Relaxed crystal structures

MnO (P63/mmc), relaxed in r2SCAN:
{"group": "P6_3/mmc", "cell": {"a": 3.062, "c": 5.306}, "sites": [["Mn", "2a", 0, 0, 0], ["O", "2c", "1/3", "2/3", 0.25]]}

MnO (P63/mmc), relaxed in r2SCAN:
{"group": "P6_3/mmc", "cell": {"a": 3.133, "c": 25.329}, "sites": [["Mn", "2a", 0, 0, 0], ["Mn", "4f", "2/3", "1/3", 0.0992], ["Mn", "4f", "1/3", "2/3", 0.1982], ["O", "4f", "1/3", "2/3", 0.0496], ["O", "4e", 0, 0, 0.1488], ["O", "2d", "2/3", "1/3", 0.25]]}

MnO (Pa-3), relaxed in r2SCAN:
{"group": "Pa-3", "cell": {"a": 5.704}, "sites": [["Mn", "8c", 0.1409, 0.1409, 0.1409], ["O", "8c", 0.3441, 0.3441, 0.3441]]}

MnO (Pmn21), relaxed in r2SCAN:
{"group": "Pmn2_1", "cell": {"a": 3.384, "b": 17.243, "c": 4.534}, "sites": [["Mn", "2a", 0, 0.0525, 0.0374], ["Mn", "2a", 0, 0.8569, 0], ["Mn", "2a", 0, 0.2596, 0.7589], ["Mn", "2a", 0, 0.6485, 0.7258], ["Mn", "2a", 0, 0.4537, 0.7221], ["O", "2a", 0, 0.9551, 0.779], ["O", "2a", 0, 0.1422, 0.7637], ["O", "2a", 0, 0.7394, -0.0045], ["O", "2a", 0, 0.3574, -0.0173], ["O", "2a", 0, 0.55, -0.0239]]}

MnO (Pmn21), relaxed in r2SCAN:
{"group": "Pmn2_1", "cell": {"a": 3.395, "b": 13.914, "c": 4.548}, "sites": [["Mn", "2a", 0, 0.9447, 0.005], ["Mn", "2a", 0, 0.2053, 0.7308], ["Mn", "2a", 0, 0.6841, 0.7082], ["Mn", "2a", 0, 0.4433, 0.7035], ["O", "2a", 0, 0.0592, 0.7581], ["O", "2a", 0, 0.7976, 0.9738], ["O", "2a", 0, 0.3244, 0.9663], ["O", "2a", 0, 0.5621, 0.9594]]}

Mn10O9 (P-4), relaxed in r2SCAN:
{"group": "P-4", "cell": {"a": 7.428, "c": 4.396}, "sites": [["Mn", "4h", 0.1752, 0.9105, 0.2309], ["Mn", "4h", 0.5976, 0.7061, 0.2475], ["Mn", "2g", 0, 0.5, 0.2328], ["O", "4h", 0.3845, 0.8019, 0.0147], ["O", "4h", 0.2991, 0.0951, 0.5038], ["O", "1d", 0.5, 0.5, 0.5]]}

Mn4O3 (P-42m), relaxed in r2SCAN:
{"group": "P-42m", "cell": {"a": 4.549, "c": 4.352}, "sites": [["Mn", "4n", 0.2724, 0.2724, 0.2223], ["O", "1a", 0, 0, 0], ["O", "2f", 0.5, 0, 0.5]]}

MnO (I-4m2), relaxed in r2SCAN:
{"group": "I-4m2", "cell": {"a": 3.33, "c": 4.611}, "sites": [["Mn", "2a", 0, 0, 0], ["O", "2c", 0, 0.5, 0.25]]}

Mn4O3 (I222), relaxed in r2SCAN:
{"group": "I222", "cell": {"a": 4.251, "b": 4.602, "c": 9.18}, "sites": [["Mn", "8k", 0.2301, 0.2221, 0.6133], ["O", "2a", 0, 0, 0], ["O", "4j", 0, 0.5, 0.2597]]}

Mn5O4 (C222), relaxed in r2SCAN:
{"group": "C222", "cell": {"a": 4.602, "b": 23.066, "c": 4.345}, "sites": [["Mn", "8l", 0.2278, 0.0534, 0.2776], ["Mn", "8l", 0.2237, 0.1426, 0.7283], ["Mn", "4k", 0.25, 0.25, 0.2661], ["O", "2a", 0, 0, 0], ["O", "2c", 0.5, 0, 0.5], ["O", "4g", 0, 0.4023, 0], ["O", "4g", 0, 0.1991, 0], ["O", "4h", 0, 0.3062, 0.5]]}
